Relaxed point defects in Mg2Cd2TeSe3 (C2)

Each is one defect in a periodic cell, named by the atoms that it adds and removes. Nearby atoms may have rearranged, and its site needn't be the most stable one. Unless it was free, the lattice is the bulk crystal's, which may come from another functional.

Mg in place of one Se atom (Cd12Mg13Se17Te6, charge +4), relaxed in r2SCAN+rVV10:
48
Lattice="4.1003 -9.1919 5.4937 4.1003 9.1919 5.4937 -5.4714 0 10.9702" pbc="T T T"
Mg 0.128 -0.337 2.524
Se 1.352 -1.617 4.246
Te 4.04 1.444 5.546
Te 3.888 -4.52 5.67
Cd 1.939 6.203 6.205
Cd 1.87 -6.36 6.265
Cd 1.909 -0.118 6.356
Se -0.171 1.467 7.04
Mg -2.124 -0.278 7.198
Mg 4.895 3.022 7.671
Mg 4.805 -2.944 7.766
Se 2.894 4.543 8.092
Se 2.644 -1.697 8.299
Se 2.617 -7.695 8.419
Mg 0.571 -3.092 8.725
Mg 0.974 3.136 8.698
Se -1.386 -1.439 9.478
Mg -1.334 1.376 9.486
Se 5.459 1.438 9.595
Se 5.365 -4.564 9.663
Se -1.264 4.217 9.683
Cd 3.423 -0.121 10.238
Cd 3.529 5.825 10.315
Cd 3.351 -6.118 10.396
Te 1.213 7.381 10.682
Te 1.156 1.511 11.039
Te 1.284 -4.405 11.08
Cd 0.122 -1.032 11.624
Cd -0.694 -6.24 11.718
Cd -0.879 5.938 11.824
Se 3.98 -1.512 12.431
Se -2.701 -4.675 12.486
Se 3.952 4.411 12.474
Mg 1.958 3.048 13.284
Mg 2.275 -3.175 13.358
Se 0.171 -7.885 13.768
Se 0.003 4.545 13.856
Se 0.115 -1.926 14.005
Mg 4.62 0.105 14.304
Mg -2.185 -3.034 14.366
Mg -1.99 3.538 14.949
Se 2.688 1.491 15.149
Cd 0.301 -5.692 15.196
Cd 0.751 -0.133 15.846
Cd 0.796 6.039 15.907
Te -1.289 7.776 16.529
Se 1.337 -1.571 17.995
Mg 2.023 0.058 19.85

Mg in place of one Se atom (Cd12Mg13Se17Te6, charge -2), relaxed in r2SCAN+rVV10:
48
Lattice="4.1003 -9.1919 5.4937 4.1003 9.1919 5.4937 -5.4714 0 10.9702" pbc="T T T"
Mg 0.714 0.199 2.286
Se 1.466 -1.606 4.062
Cd -0.477 2.064 4.226
Te 4.012 1.595 5.465
Te 3.755 -4.898 5.743
Cd 1.916 -0.111 6.248
Cd 2.009 6.032 6.182
Se -0.051 1.487 7.003
Se -0.234 -4.342 7.066
Mg 4.789 -3.168 7.674
Mg -2.031 0.066 7.679
Mg 4.801 3.077 7.665
Mg 1.55 -5.886 8.1
Se 2.722 -1.705 8.221
Se 2.724 4.477 8.28
Mg 0.638 3.073 8.857
Mg 0.531 -2.809 8.971
Se 5.516 1.351 9.373
Se 5.403 -4.667 9.63
Se -1.467 -1.463 9.666
Cd 3.564 -0.193 10.236
Cd 3.459 6.13 10.23
Te 1.37 7.921 10.807
Te 1.461 -4.572 10.902
Te 1.463 1.518 11.01
Cd -0.645 6.088 11.551
Cd -0.664 -6.215 11.666
Cd -0.675 -0.115 11.831
Cd 6.643 1.255 11.959
Se -2.663 1.512 12.414
Se 4.092 -1.557 12.476
Mg 2.087 -3.034 13.126
Mg 2.08 3.111 13.185
Se -0.031 4.482 13.607
Se -0.034 -7.783 13.733
Se -0.041 -1.773 13.832
Mg 4.851 0.454 14.064
Mg -2.162 3.203 14.279
Mg -2.097 -3.223 14.479
Se 2.69 -4.682 15.029
Se 2.646 1.48 15.091
Cd 0.742 5.871 15.739
Cd 0.599 -6.236 15.831
Cd 0.652 -0.127 15.826
Te -1.241 7.623 16.508
Se 1.324 -1.711 17.872
Se 1.369 4.49 17.956
Mg 2.041 -0.1 19.754

Mg in place of one Se atom (Cd12Mg13Se17Te6, charge -4), relaxed in r2SCAN+rVV10:
48
Lattice="4.1003 -9.1919 5.4937 4.1003 9.1919 5.4937 -5.4714 0 10.9702" pbc="T T T"
Mg 0.715 0.196 2.2
Se 1.527 -1.421 4.039
Cd -0.648 1.848 4.158
Te 4.108 7.614 5.503
Te 3.9 -4.844 5.586
Te 4.09 1.782 5.6
Cd 1.848 5.933 6.036
Cd 1.971 0.01 6.187
Cd 2.467 -7.66 6.597
Se -0.101 1.443 6.996
Se -0.37 -4.398 7.351
Mg -2.076 -0.021 7.529
Mg 4.763 -3.141 7.579
Mg 4.761 3.358 7.916
Se 2.488 4.558 8.139
Se 2.716 -1.648 8.191
Mg 1.055 -6.087 8.608
Mg 0.579 3.1 8.742
Mg 0.557 -2.771 9.037
Se 5.55 1.368 9.352
Se 5.228 -4.737 9.482
Se -1.473 -1.4 9.646
Cd 3.581 -0.117 10.209
Cd 4.701 5.037 10.208
Te 1.637 7.641 10.772
Te 1.478 -4.482 11.019
Te 1.456 1.6 10.97
Cd -0.559 6.153 11.528
Cd -0.679 -6.164 11.689
Cd -0.63 -0.082 11.806
Se -2.721 -4.63 12.364
Se 4.068 -1.505 12.431
Se -2.642 1.508 12.383
Mg 2.102 -2.938 13.205
Mg 1.898 3.101 13.257
Se -0.177 4.513 13.642
Se -0.015 -7.798 13.694
Se -0.042 -1.7 13.838
Mg 4.968 0.219 14.218
Mg -2.269 3.155 14.313
Mg -2.189 -3.152 14.419
Se 2.709 -4.629 15.025
Se 2.716 1.459 15.084
Cd 0.73 5.962 15.695
Cd 0.696 -6.217 15.785
Cd 0.588 -0.043 15.852
Se 1.338 -1.69 17.829
Mg 2.037 -0.083 19.721

Mg in place of one Se atom (Cd12Mg13Se17Te6, charge +3, atomic moments summing to 0.3 μB), relaxed in r2SCAN+rVV10:
48
Lattice="4.1003 -9.1919 5.4937 4.1003 9.1919 5.4937 -5.4714 0 10.9702" pbc="T T T"
Mg 1.161 -0.274 2.14
Se 1.468 4.573 4.03
Se 1.496 -1.681 4.172
Te 4.154 -4.674 5.588
Te 4.043 7.736 5.552
Cd 1.959 -6.252 5.989
Cd 2.109 -0.083 6.225
Cd 2.085 5.909 6.255
Se 0.012 1.419 6.917
Mg 4.85 -3.001 7.669
Mg -2.016 0.034 7.662
Mg 4.865 3.051 7.664
Se 2.753 -1.682 8.209
Se 2.759 4.35 8.249
Mg 0.604 -2.879 8.73
Mg 0.83 -6.32 8.794
Mg 0.658 3.028 8.826
Se -1.396 -1.576 9.544
Se 5.487 1.38 9.505
Se -1.324 4.471 9.535
Cd 3.481 6.006 10.116
Cd 3.465 -0.175 10.245
Cd 3.697 -5.998 10.597
Te 1.282 -4.588 10.906
Te 1.384 1.489 10.965
Te 1.442 7.683 10.95
Cd -0.709 5.98 11.635
Cd -0.703 -0.172 11.685
Cd -0.864 -6.267 11.826
Se 4.045 -1.77 12.297
Se -2.687 1.464 12.4
Se 4.02 4.511 12.451
Mg 1.889 3.108 13.075
Mg 2.083 -3.118 13.206
Se 0.007 -7.824 13.711
Se 0.024 -1.739 13.7
Se -0.052 4.536 13.736
Mg 4.42 -0.344 14.289
Mg -2.059 3.083 14.259
Mg -2.006 -3.15 14.364
Se 2.803 1.526 14.983
Cd 0.772 -6.32 15.734
Cd 0.627 -0.258 15.776
Cd 0.689 6.043 15.768
Te -1.297 1.584 16.422
Se 1.399 -1.616 17.878
Se 1.311 4.578 17.91
Mg 2.045 -0.004 19.757

Mg in place of one Se atom (Cd12Mg13Se17Te6, charge -1, atomic moments summing to 0.4 μB), relaxed in r2SCAN+rVV10:
48
Lattice="4.1003 -9.1919 5.4937 4.1003 9.1919 5.4937 -5.4714 0 10.9702" pbc="T T T"
Mg 0.627 0.354 2.426
Se 1.428 -1.565 4.057
Se 1.396 4.606 4.157
Cd -0.321 2.249 4.413
Te 4.036 1.573 5.451
Te 4.174 7.806 5.623
Te 3.762 -4.883 5.74
Cd 2.027 6.088 6.24
Cd 1.956 -0.143 6.262
Se -0.11 -4.494 7.042
Se -0.011 1.465 7.036
Mg 4.792 3.097 7.636
Mg 4.819 -3.141 7.667
Mg -2.032 0.061 7.668
Mg 1.896 -5.893 7.967
Se 2.699 -1.761 8.222
Se 2.736 4.492 8.288
Mg 0.519 -2.91 8.945
Mg 0.651 3.095 8.868
Se 5.455 1.274 9.285
Se -1.439 -1.484 9.645
Cd 3.443 -0.204 10.216
Cd 3.506 6.078 10.287
Te 1.513 -4.702 10.843
Te 1.399 7.876 10.818
Te 1.41 1.546 11.044
Cd -0.643 6.066 11.545
Cd -0.696 -6.214 11.674
Cd -0.732 -0.104 11.824
Cd 6.337 1.104 11.833
Se 4.033 -1.576 12.448
Se -2.716 1.531 12.453
Mg 2.069 -3.108 13.088
Mg 2.077 3.14 13.212
Se -0.032 -7.78 13.729
Se -0.003 4.561 13.669
Se -0.046 -1.806 13.773
Mg 4.764 0.347 14.108
Mg -2.108 3.224 14.288
Mg -2.131 -3.182 14.474
Se 2.683 -4.696 15.026
Se 2.654 1.486 15.085
Cd 0.608 -6.25 15.836
Cd 0.658 -0.159 15.755
Cd 0.697 5.997 15.802
Se 1.337 -1.71 17.822
Se 1.354 4.526 17.946
Mg 2.044 -0.103 19.688

Mg in place of one Te atom (Cd12Mg13Se18Te5, charge +2), relaxed in r2SCAN+rVV10:
48
Lattice="4.1003 -9.1919 5.4937 4.1003 9.1919 5.4937 -5.4714 0 10.9702" pbc="T T T"
Mg 0.705 -0.04 2.207
Se 1.406 4.451 4.073
Se 1.415 -1.759 4.175
Te 4.101 7.614 5.531
Cd 2.859 -5.976 5.876
Mg 2.118 -3.302 6.152
Cd 1.971 0.052 6.225
Cd 1.992 5.94 6.226
Se 0.053 -4.62 6.908
Se -0.117 1.471 6.897
Mg -2.062 -0.021 7.661
Mg 4.814 3.021 7.729
Mg 4.907 -3.013 7.876
Se 2.801 -7.715 8.028
Se 2.673 -1.749 8.165
Se 2.687 4.364 8.231
Mg 0.568 3.06 8.795
Mg 0.488 -3.058 8.95
Se -1.423 -1.558 9.608
Se 5.619 1.518 9.63
Cd 3.433 -6.329 10.17
Cd 3.205 5.916 10.268
Cd 3.606 -0.025 10.362
Te 1.36 1.494 10.942
Te 1.287 7.771 10.904
Te 1.385 -4.623 10.996
Cd -0.723 -6.317 11.635
Cd -0.713 5.996 11.703
Cd -0.728 -0.171 11.772
Se 4.068 -1.648 12.385
Se -2.778 1.438 12.476
Mg 2.125 3.054 13.107
Mg 2.069 -3.071 13.16
Se -0.06 -7.828 13.723
Se 0.062 4.438 13.682
Se -0.026 -1.753 13.798
Mg 4.81 0.096 14.132
Mg -2.078 -3.159 14.16
Mg -2.021 3.106 14.288
Se 2.784 1.44 14.975
Se 2.67 -4.677 15.09
Cd 0.894 -6.49 15.729
Cd 0.779 -0.131 15.744
Cd 0.719 5.939 15.758
Te -1.324 1.549 16.458
Se 1.312 -1.653 17.876
Se 1.332 4.422 17.877
Mg 1.989 -0.058 19.796

Mg in place of one Te atom (Cd12Mg13Se18Te5, charge +4), relaxed in r2SCAN+rVV10:
48
Lattice="4.1003 -9.1919 5.4937 4.1003 9.1919 5.4937 -5.4714 0 10.9702" pbc="T T T"
Mg 0.707 -0.259 2.429
Se 1.483 -1.723 4.285
Cd 1.924 5.999 6.225
Cd 1.994 0.022 6.271
Se -0.088 1.529 6.901
Mg -2.058 0.09 7.69
Mg 4.882 3.136 7.662
Se 2.86 -7.696 8.019
Mg 4.856 -2.78 7.989
Se 2.824 4.514 8.201
Se 2.711 -1.567 8.257
Mg 0.763 3.14 8.698
Mg 0.649 -2.929 8.896
Se 5.464 -4.63 9.538
Se -1.152 4.717 9.454
Se -1.375 -1.506 9.554
Se 5.725 1.513 9.592
Cd -2.612 2.797 10.111
Cd 3.352 6.045 10.247
Cd 3.466 -6.211 10.252
Cd 3.449 -0.043 10.296
Te 1.372 -4.566 10.972
Te 1.365 1.68 10.976
Te 1.367 7.834 10.971
Cd -0.728 -6.2 11.696
Cd -0.712 -0.055 11.651
Cd -0.616 6.043 11.702
Cd 5.359 2.808 11.85
Se -2.727 -4.621 12.408
Se 4.112 -1.504 12.388
Se -2.994 1.5 12.357
Se 3.886 4.722 12.495
Mg 2.093 -2.933 13.051
Mg 1.974 3.142 13.251
Se 0.032 -1.569 13.69
Se -0.091 4.509 13.746
Se -0.121 -7.686 13.926
Mg -2.112 -2.78 13.97
Mg 4.789 0.093 14.255
Mg -2.147 3.126 14.283
Se 2.823 1.534 15.049
Cd 0.741 0.027 15.672
Cd 0.81 6.001 15.719
Te -1.374 7.683 16.444
Mg -1.372 -7.853 16.455
Te -1.368 1.629 16.46
Se 1.251 -1.724 17.657
Mg 2.024 -0.235 19.494

Mg in place of one Te atom (Cd12Mg13Se18Te5, charge -2), loosely relaxed in r2SCAN+rVV10:
48
Lattice="4.1003 -9.1919 5.4937 4.1003 9.1919 5.4937 -5.4714 0 10.9702" pbc="T T T"
Mg 0.816 -0.271 2.279
Se 1.519 -1.797 4.158
Cd 2.343 -5.206 5.505
Te 4.106 1.574 5.514
Cd 2.016 -0.161 6.201
Cd 1.974 5.916 6.168
Se 0.007 1.422 7.001
Mg 4.438 -6.252 7.108
Mg 4.802 -3.341 7.227
Mg -2.142 0.169 7.749
Mg 4.924 3.081 7.737
Se 2.806 -1.848 8.099
Se 2.823 4.476 8.248
Se 2.904 -7.965 8.322
Mg 0.615 -3.048 8.75
Mg 0.741 3.107 8.81
Se -1.233 4.565 9.418
Se 5.419 -4.721 9.457
Se -1.369 -1.564 9.497
Se 5.539 1.467 9.587
Cd 3.573 -0.196 10.074
Cd 3.441 -6.346 10.371
Cd 3.425 5.998 10.37
Te 1.345 -4.595 10.946
Te 1.402 1.455 10.93
Te 1.345 7.79 11.002
Cd -0.775 6.027 11.563
Cd -0.73 -6.345 11.736
Cd -0.822 -0.095 11.663
Se 4.083 -1.584 12.331
Se -2.934 1.447 12.405
Se 3.966 4.513 12.477
Mg 2.085 -3.012 13.113
Mg 2.025 3.042 13.125
Se -0.087 4.416 13.595
Se -0.071 -1.672 13.659
Se -0.03 -7.587 13.938
Mg 4.763 0.035 14.203
Mg -2.117 3.019 14.258
Mg -1.98 -3.392 14.355
Se 2.756 1.437 15.009
Cd 0.712 5.964 15.606
Cd 0.09 -4.811 15.681
Cd 0.711 -0.167 15.707
Te -1.389 7.634 16.412
Se 1.342 4.522 17.732
Se 1.295 -1.613 17.878
Mg 2.03 0.082 19.731

Mg in place of one Te atom (Cd12Mg13Se18Te5, charge -4), relaxed in r2SCAN+rVV10:
48
Lattice="4.1003 -9.1919 5.4937 4.1003 9.1919 5.4937 -5.4714 0 10.9702" pbc="T T T"
Mg 0.724 -0.023 2.247
Se 1.452 -1.688 4.088
Cd 2.042 -0.178 6.188
Cd 1.993 5.904 6.154
Cd 2.882 -5.295 6.52
Se -0.031 1.392 6.915
Mg 4.573 -3.049 7.25
Mg 4.923 3.032 7.634
Mg -2.052 -0.056 7.665
Se 2.855 4.426 8.236
Se 2.739 -7.838 8.259
Se 2.727 -1.548 8.355
Mg 0.755 3.053 8.726
Mg 0.644 -3.007 8.751
Se -1.239 4.456 9.237
Se 5.369 -4.569 9.438
Se 5.64 1.367 9.43
Se -1.348 -1.613 9.57
Cd 3.49 -6.305 10.246
Cd 3.48 6.003 10.345
Cd 3.531 0.006 10.353
Te 1.361 -4.573 10.928
Te 1.338 1.609 11.023
Te 1.213 7.544 11.021
Cd -1.064 5.747 11.549
Cd -0.751 -6.276 11.652
Cd -0.815 -0.141 11.775
Se -2.858 1.404 12.304
Se 4.14 -1.553 12.423
Se 4.031 4.535 12.466
Se -2.552 -4.672 12.85
Mg 2.123 -2.998 13.096
Mg 1.997 3.219 13.184
Se -0.066 -7.905 13.646
Se -0.001 -1.727 13.746
Se -0.137 4.502 13.742
Mg -2.283 3.133 14.051
Mg 4.794 0.022 14.359
Se 2.739 1.496 14.974
Mg -1.668 -6.362 15.073
Mg -1.735 -3.203 15.224
Cd 0.687 -0.08 15.695
Cd 0.888 5.741 15.939
Cd 0.315 -4.979 16.424
Te -1.436 1.665 16.35
Te -1.284 7.55 16.505
Se 1.266 -1.56 17.813
Mg 2.069 -0.234 19.73

Mg in place of one Te atom (Cd12Mg13Se18Te5, charge +3, atomic moments summing to 0.3 μB), relaxed in r2SCAN+rVV10:
48
Lattice="4.1003 -9.1919 5.4937 4.1003 9.1919 5.4937 -5.4714 0 10.9702" pbc="T T T"
Mg 0.708 -0.017 2.174
Se 1.406 4.45 4.053
Se 1.418 -1.736 4.17
Te 4.122 7.608 5.533
Cd 2.096 -6.33 6.135
Mg 2.141 -3.307 6.11
Cd 1.987 0.091 6.218
Cd 2.009 5.929 6.206
Se 0.029 -4.602 6.886
Se -0.104 1.47 6.916
Mg -2.039 -0.032 7.665
Mg 4.824 3.049 7.675
Mg 5.001 -2.821 8.066
Se 2.672 -1.758 8.12
Se 2.769 -7.801 8.193
Se 2.712 4.359 8.196
Mg 0.594 3.086 8.774
Mg 0.523 -3.038 8.964
Se 5.549 1.426 9.523
Se -1.404 -1.564 9.613
Se -1.379 4.537 9.59
Cd 3.446 -6.282 10.245
Cd -3 2.611 10.2
Cd 3.217 5.942 10.177
Cd 3.524 -0.075 10.358
Te 1.366 1.534 10.927
Te 1.309 7.727 10.945
Te 1.384 -4.601 10.998
Cd -0.69 -6.316 11.633
Cd -0.709 5.98 11.721
Cd -0.679 -0.153 11.758
Se 4.082 -1.666 12.366
Se -2.751 1.418 12.484
Mg 2.093 3.016 13.137
Mg 2.085 -3.074 13.158
Se -0.008 -7.808 13.716
Se 0.066 4.429 13.687
Se 0.031 -1.706 13.792
Mg -2.138 -2.906 13.877
Mg 4.762 0.002 14.199
Mg -2.021 3.112 14.27
Se 2.8 1.436 14.991
Cd 0.736 5.929 15.736
Cd 0.783 -0.1 15.768
Te -1.321 1.566 16.435
Se 1.37 -1.606 17.888
Se 1.358 4.419 17.861
Mg 2.082 -0.04 19.81

Mg in place of one Te atom (Cd12Mg13Se18Te5, charge -1, atomic moments summing to 0.4 μB), relaxed in r2SCAN+rVV10:
48
Lattice="4.1003 -9.1919 5.4937 4.1003 9.1919 5.4937 -5.4714 0 10.9702" pbc="T T T"
Mg 0.795 -0.258 2.254
Se 1.479 -1.809 4.13
Cd 2.239 -5.392 5.49
Cd 1.955 5.935 6.143
Cd 1.989 -0.183 6.178
Se -0.007 1.417 6.979
Mg 4.501 -6.207 7.096
Mg 4.949 -3.182 7.31
Mg 4.84 3.053 7.647
Mg -2.152 0.19 7.787
Se 2.815 -1.863 8.068
Se 2.891 -7.892 8.227
Se 2.75 4.454 8.211
Mg 0.615 -3.069 8.703
Mg 0.692 3.061 8.821
Se 5.412 -4.75 9.395
Se -1.213 4.638 9.435
Se -1.371 -1.596 9.493
Se 5.462 1.47 9.535
Cd 3.5 -0.199 10.064
Cd 3.374 6.009 10.31
Cd 3.402 -6.364 10.353
Te 1.333 -4.59 10.923
Te 1.331 1.412 10.959
Te 1.377 7.861 10.985
Cd -0.693 6.084 11.606
Cd -0.731 -6.344 11.749
Cd -0.835 -0.223 11.72
Se 4.078 -1.571 12.306
Se -2.923 1.438 12.367
Se 3.977 4.5 12.394
Mg 2.092 -3.003 13.077
Mg 2.034 3.038 13.105
Se -0.052 4.439 13.618
Se -0.097 -1.79 13.756
Se 0 -7.502 13.992
Mg 4.766 0.064 14.172
Mg -2.083 3.014 14.211
Mg -2.039 -3.458 14.498
Se 2.765 1.459 15.004
Cd 0.74 -0.154 15.691
Cd 0.73 5.946 15.677
Cd 0.338 -4.83 15.925
Te -1.391 1.532 16.419
Te -1.398 7.624 16.398
Se 1.335 4.501 17.824
Se 1.398 -1.512 17.895
Mg 2.062 0.17 19.778

Mg in place of one Te atom (Cd12Mg13Se18Te5, charge -3, atomic moments summing to 0.3 μB), relaxed in r2SCAN+rVV10:
48
Lattice="4.1003 -9.1919 5.4937 4.1003 9.1919 5.4937 -5.4714 0 10.9702" pbc="T T T"
Mg 0.744 0.029 2.237
Se 1.496 -1.664 4.075
Cd 2.027 -0.172 6.211
Cd 2.005 5.948 6.256
Cd 2.694 -5.138 6.391
Se -0.018 1.428 6.941
Mg 4.659 -3.292 7.387
Mg -2.036 0.016 7.727
Mg 4.879 3.03 7.65
Se 2.768 -7.723 8.141
Se 2.765 -1.665 8.278
Se 2.844 4.435 8.299
Mg 0.63 -3.016 8.81
Mg 0.745 3.057 8.786
Se 5.619 1.363 9.444
Se -1.205 4.516 9.385
Se 5.429 -4.605 9.572
Se -1.358 -1.595 9.599
Cd 3.481 -6.32 10.236
Cd 3.516 -0.096 10.277
Cd 3.537 6.019 10.366
Te 1.375 -4.587 10.982
Te 1.336 1.513 11.011
Te 1.362 7.714 10.973
Cd -0.74 -6.304 11.632
Cd -0.776 5.936 11.569
Cd -0.856 -0.139 11.822
Se -2.855 1.492 12.295
Se 4.111 -1.554 12.432
Se 3.968 4.555 12.515
Se -2.624 -4.68 12.68
Mg 2.113 -3.013 13.16
Mg 1.984 3.136 13.162
Se -0.129 -7.927 13.654
Se -0.11 4.485 13.721
Se -0.044 -1.764 13.781
Mg -2.244 3.114 14.133
Mg 4.832 0.112 14.264
Mg -1.746 -6.318 14.969
Mg -1.824 -3.32 15.036
Se 2.728 1.459 14.977
Cd 0.698 -0.134 15.729
Cd 0.809 5.835 15.87
Cd 0.357 -5.041 16.338
Te -1.407 1.62 16.381
Te -1.32 7.606 16.508
Se 1.252 -1.708 17.796
Mg 1.991 -0.265 19.688

Cd in place of one Se atom (Cd13Mg12Se17Te6, charge +4), relaxed in r2SCAN+rVV10:
48
Lattice="4.1003 -9.1919 5.4937 4.1003 9.1919 5.4937 -5.4714 0 10.9702" pbc="T T T"
Mg -0.087 -0.584 2.472
Se 1.422 -1.711 4.154
Te 4.123 -4.65 5.541
Te 4.093 1.571 5.522
Cd 2.018 -6.398 6.084
Cd 1.918 6.16 6.114
Cd 1.841 -0.089 6.432
Se -0.087 1.554 6.885
Mg 4.832 -2.976 7.623
Mg -1.985 0.037 7.606
Mg 4.83 3.193 7.835
Se 2.706 4.511 8.093
Se 2.725 -1.697 8.237
Se 2.701 -7.712 8.25
Mg 0.688 -3.163 8.668
Mg 0.658 3.119 8.73
Se -1.326 -1.721 9.332
Se 5.449 1.403 9.47
Se -1.23 4.643 9.542
Se 5.353 -4.56 9.552
Cd 3.392 -0.079 10.219
Cd 3.375 -6.18 10.282
Cd 3.187 5.698 10.368
Te 1.449 7.754 10.869
Te 1.299 -4.487 11.009
Te 1.282 1.615 10.959
Cd -0.179 -0.624 11.318
Cd -0.691 -6.3 11.68
Cd -0.673 6.139 11.675
Se 4.071 -1.443 12.382
Se 4.12 4.369 12.366
Mg 2.267 -3.031 13.114
Mg 2.066 3.074 13.161
Se 0.037 4.521 13.637
Se 0.023 -7.851 13.687
Se -0.068 -1.729 13.719
Mg -2.125 -3.341 14.245
Mg 4.7 0.148 14.264
Cd -2.032 -0.18 14.51
Mg -1.944 3.72 14.855
Se 2.733 1.52 15.03
Cd 0.684 -5.888 15.197
Cd 0.81 5.971 15.723
Cd 0.941 -0.134 15.831
Te -1.276 7.691 16.426
Se 1.312 4.421 17.8
Se 1.373 -1.584 17.921
Mg 2.016 0.055 19.782

Cd in place of one Se atom (Cd13Mg12Se17Te6, charge -2), relaxed in r2SCAN+rVV10:
48
Lattice="4.1003 -9.1919 5.4937 4.1003 9.1919 5.4937 -5.4714 0 10.9702" pbc="T T T"
Mg 0.568 0.61 2.305
Se 1.243 -1.484 3.973
Se 1.571 4.78 4.147
Cd 0.26 2.404 4.587
Te 4.001 -4.458 5.434
Te 3.82 1.549 5.476
Te 4.178 7.901 5.636
Cd 2.775 -7.087 6.082
Cd 1.792 -0.258 6.273
Cd 2.081 6.207 6.328
Se 0.124 -4.778 6.923
Se -0.055 1.443 7.163
Mg 4.761 3.105 7.575
Mg 4.786 -3.064 7.668
Mg -2.083 0.006 7.68
Se 2.682 -1.73 8.276
Se 2.737 4.516 8.27
Cd 2.052 -7.406 8.729
Mg 0.622 -3.181 8.835
Mg 0.672 3.134 8.885
Se 5.441 1.413 9.338
Se -1.346 -1.637 9.535
Cd 3.47 -0.112 10.232
Cd 3.523 5.949 10.408
Te 1.553 -4.838 10.85
Te 1.333 7.676 10.954
Te 1.423 1.602 11.051
Cd -0.727 -0.086 11.619
Cd -0.709 -6.246 11.656
Cd -0.75 5.997 11.684
Se -2.67 1.595 12.318
Se 3.945 -1.624 12.394
Mg 1.983 -3.163 13.002
Mg 2.172 3.151 13.219
Se -0.076 -1.715 13.622
Se -0.051 -7.787 13.737
Se 0.038 4.509 13.735
Mg -2.237 -2.955 14.245
Mg -2.085 3.191 14.241
Mg 4.241 -0.014 14.38
Se 2.744 -4.61 14.997
Se 2.327 1.479 15.18
Cd 0.659 -6.125 15.721
Cd 0.395 -0.227 15.778
Cd 0.65 6.069 15.799
Se 1.298 -1.623 17.864
Se 1.318 4.536 17.88
Mg 1.985 -0.027 19.747

Cd in place of one Se atom (Cd13Mg12Se17Te6, charge +3, atomic moments summing to 0.4 μB), relaxed in r2SCAN+rVV10:
48
Lattice="4.1003 -9.1919 5.4937 4.1003 9.1919 5.4937 -5.4714 0 10.9702" pbc="T T T"
Mg 0.144 -0.401 2.366
Se 1.469 -1.647 4.121
Te 4.074 1.459 5.474
Te 4.13 -4.672 5.584
Cd 1.968 -6.362 6.117
Cd 1.947 6.09 6.182
Cd 1.879 -0.146 6.372
Se -0.055 1.511 6.912
Mg -1.985 0.018 7.63
Mg 4.841 -2.988 7.66
Mg 4.819 3.121 7.706
Se 2.733 4.473 8.148
Se 2.684 -7.726 8.262
Se 2.727 -1.71 8.257
Mg 0.675 -3.133 8.746
Mg 0.664 3.107 8.755
Se -1.339 -1.686 9.426
Se 5.431 1.43 9.484
Se -1.236 4.644 9.531
Se 5.392 -4.594 9.574
Cd 3.396 -0.105 10.245
Cd 3.409 -6.217 10.303
Cd 3.377 5.833 10.302
Te 1.441 7.703 10.923
Te 1.324 -4.538 11.019
Te 1.292 1.594 10.979
Cd -0.41 -0.461 11.481
Cd -0.718 -6.308 11.659
Cd -0.687 6.097 11.704
Se 4.081 -1.491 12.392
Se 4.105 4.443 12.387
Mg 2.19 -2.998 13.116
Mg 2.088 3.073 13.162
Se 0.013 -7.856 13.682
Se 0.037 4.492 13.677
Se -0.047 -1.745 13.788
Cd -2.173 0.176 13.928
Mg -2.098 -3.265 14.322
Mg 4.718 0.076 14.301
Mg -1.981 3.525 14.721
Se 2.731 1.476 15.024
Cd 0.68 -5.896 15.197
Cd 0.875 -0.174 15.799
Cd 0.795 5.954 15.761
Te -1.316 7.666 16.406
Se 1.373 -1.587 17.931
Se 1.341 4.455 17.866
Mg 1.991 0.064 19.788

Cd in place of one Se atom (Cd13Mg12Se17Te6, charge -1, atomic moments summing to 0.4 μB), relaxed in r2SCAN+rVV10:
48
Lattice="4.1003 -9.1919 5.4937 4.1003 9.1919 5.4937 -5.4714 0 10.9702" pbc="T T T"
Mg 0.778 0.428 2.484
Se 1.378 -1.587 4.052
Se 1.645 4.775 4.134
Cd 0.481 2.418 4.657
Te 3.899 1.53 5.442
Te 3.951 -4.691 5.531
Te 4.118 8.021 5.717
Cd 1.836 -6.631 6.293
Cd 1.89 -0.276 6.312
Cd 2.086 6.213 6.324
Se 0.015 1.423 7.153
Mg 4.796 -3.124 7.64
Mg -2.057 0.014 7.63
Mg 4.756 3.103 7.571
Se 2.718 4.502 8.243
Se 2.699 -1.801 8.279
Cd 2.342 -7.472 8.827
Mg 0.607 -3.186 8.846
Mg 0.663 3.122 8.911
Se 5.411 1.441 9.386
Se -1.348 -1.617 9.525
Cd 3.443 -0.142 10.189
Cd 3.404 6.08 10.278
Te 1.581 -4.957 10.754
Te 1.263 7.791 10.858
Te 1.407 1.569 11.064
Cd -0.73 -6.247 11.641
Cd -0.77 6.064 11.64
Cd -0.719 -0.148 11.659
Se 3.925 -1.664 12.338
Se 4.034 4.571 12.34
Se -2.641 1.566 12.363
Mg 2.009 -3.266 12.957
Mg 2.058 3.21 13.189
Se -0.037 -1.812 13.633
Se -0.044 -7.809 13.698
Se 0.03 4.652 13.753
Mg 4.309 0.058 14.173
Mg -1.992 3.212 14.223
Mg -2.144 -3.113 14.325
Se 2.714 -4.649 15.011
Se 2.42 1.512 15.081
Cd 0.667 -6.225 15.723
Cd 0.512 -0.229 15.707
Cd 0.631 6.184 15.866
Se 1.262 -1.594 17.874
Se 1.308 4.538 17.86
Mg 1.971 0.014 19.77
